Relaxed structures: Fm-3m NiSi2(111) on R3m InGaZnO4(11-20)

12 cells of NiSi2(111) on 3 of InGaZnO4(11-20), with [01-1] along [4-40-1]; the film is strained by +0.8% and −2.5% in the plane and +0.8% along its normal. The learned potential PET-MAD placed the film on the substrate, for up to three pairs of terminations. DFT then relaxed up to 6 Å on each side of the interface, with the rest of the substrate held and the rest of the film rigid, and the same atoms of each slab alone.

The strained slab of Fm-3m NiSi2(111) alone (48 Ni and 96 Si atoms), relaxed in r2SCAN+rVV10:
144
Lattice="7.6439 8.5737 0 -9.5549 8.5737 0 0 0 24" pbc="T T F"
Si -0.983 3.339 6.648
Si 1.565 6.197 6.648
Si -2.097 6.912 6.648
Si -5.76 7.626 6.648
Si 4.113 9.055 6.648
Si 0.451 9.77 6.648
Si -3.212 10.484 6.648
Si -6.875 11.199 6.648
Si 2.999 12.628 6.648
Si -0.664 13.342 6.648
Si -4.327 14.057 6.648
Si -1.779 16.915 6.648
Ni 1.077 4.066 7.368
Ni -2.586 4.78 7.368
Ni 3.625 6.923 7.368
Ni -0.038 7.638 7.368
Ni -3.701 8.352 7.368
Ni -7.364 9.067 7.368
Ni 6.173 9.781 7.368
Ni 2.51 10.496 7.368
Ni -1.153 11.21 7.368
Ni -4.816 11.925 7.368
Ni 1.395 14.068 7.368
Ni -2.268 14.783 7.368
Si 0.586 1.936 8.077
Si 3.134 4.794 8.077
Si -0.529 5.508 8.077
Si -4.192 6.223 8.077
Si 5.682 7.652 8.077
Si 2.019 8.366 8.077
Si -1.644 9.081 8.077
Si -5.306 9.795 8.077
Si 4.567 11.224 8.077
Si 0.904 11.939 8.077
Si -2.758 12.653 8.077
Si -0.21 15.511 8.077
Si 1.076 4.066 9.649
Si -2.587 4.781 9.649
Si 3.624 6.924 9.649
Si -0.039 7.639 9.649
Si -3.701 8.353 9.649
Si -7.364 9.068 9.649
Si 6.172 9.782 9.649
Si 2.51 10.497 9.649
Si -1.153 11.211 9.649
Si -4.816 11.926 9.649
Si 1.395 14.069 9.649
Si -2.268 14.784 9.649
Ni 0.588 1.935 10.44
Ni 3.136 4.793 10.44
Ni -0.527 5.507 10.44
Ni -4.19 6.222 10.44
Ni 5.684 7.651 10.44
Ni 2.021 8.365 10.44
Ni -1.642 9.08 10.44
Ni -5.304 9.794 10.44
Ni 4.569 11.223 10.44
Ni 0.906 11.938 10.44
Ni -2.756 12.652 10.44
Ni -0.208 15.51 10.44
Si -1.017 3.378 11.224
Si 1.531 6.236 11.224
Si -2.132 6.95 11.224
Si -5.795 7.665 11.224
Si 4.079 9.094 11.224
Si 0.416 9.808 11.224
Si -3.247 10.523 11.224
Si -6.91 11.237 11.224
Si 2.964 12.666 11.224
Si -0.699 13.381 11.224
Si -4.362 14.095 11.224
Si -1.814 16.953 11.224
Si 0.589 1.935 12.77
Si 3.137 4.792 12.77
Si -0.525 5.507 12.77
Si -4.188 6.221 12.77
Si 5.685 7.65 12.77
Si 2.023 8.365 12.77
Si -1.64 9.079 12.77
Si -5.303 9.794 12.77
Si 4.571 11.223 12.77
Si 0.908 11.937 12.77
Si -2.755 12.652 12.77
Si -0.207 15.51 12.77
Ni -1.016 3.378 13.54
Ni 1.532 6.236 13.54
Ni -2.131 6.951 13.54
Ni -5.794 7.665 13.54
Ni 4.08 9.094 13.54
Ni 0.417 9.809 13.54
Ni -3.246 10.523 13.54
Ni -6.908 11.238 13.54
Ni 2.965 12.667 13.54
Ni -0.698 13.381 13.54
Ni -4.36 14.096 13.54
Ni -1.812 16.954 13.54
Si 1.042 4.106 14.352
Si -2.62 4.821 14.352
Si 3.59 6.964 14.352
Si -0.072 7.679 14.352
Si -3.735 8.393 14.352
Si -7.398 9.108 14.352
Si 6.138 9.822 14.352
Si 2.476 10.537 14.352
Si -1.187 11.251 14.352
Si -4.85 11.965 14.352
Si 1.361 14.109 14.352
Si -2.302 14.823 14.352
Si -1.009 3.369 15.904
Si 1.538 6.227 15.904
Si -2.124 6.941 15.904
Si -5.787 7.656 15.904
Si 4.086 9.085 15.904
Si 0.424 9.799 15.904
Si -3.239 10.514 15.904
Si -6.902 11.228 15.904
Si 2.972 12.657 15.904
Si -0.691 13.372 15.904
Si -4.354 14.086 15.904
Si -1.806 16.944 15.904
Ni 1.047 4.1 16.643
Ni -2.616 4.814 16.643
Ni 3.595 6.958 16.643
Ni -0.068 7.672 16.643
Ni -3.731 8.387 16.643
Ni -7.394 9.101 16.643
Ni 6.143 9.816 16.643
Ni 2.48 10.53 16.643
Ni -1.183 11.245 16.643
Ni -4.846 11.959 16.643
Ni 1.365 14.103 16.643
Ni -2.298 14.817 16.643
Si 0.557 1.97 17.415
Si 3.105 4.828 17.415
Si -0.558 5.543 17.415
Si -4.22 6.257 17.415
Si 5.653 7.686 17.415
Si 1.99 8.401 17.415
Si -1.672 9.115 17.415
Si -5.335 9.829 17.415
Si 4.538 11.258 17.415
Si 0.876 11.973 17.415
Si -2.787 12.687 17.415
Si -0.239 15.545 17.415
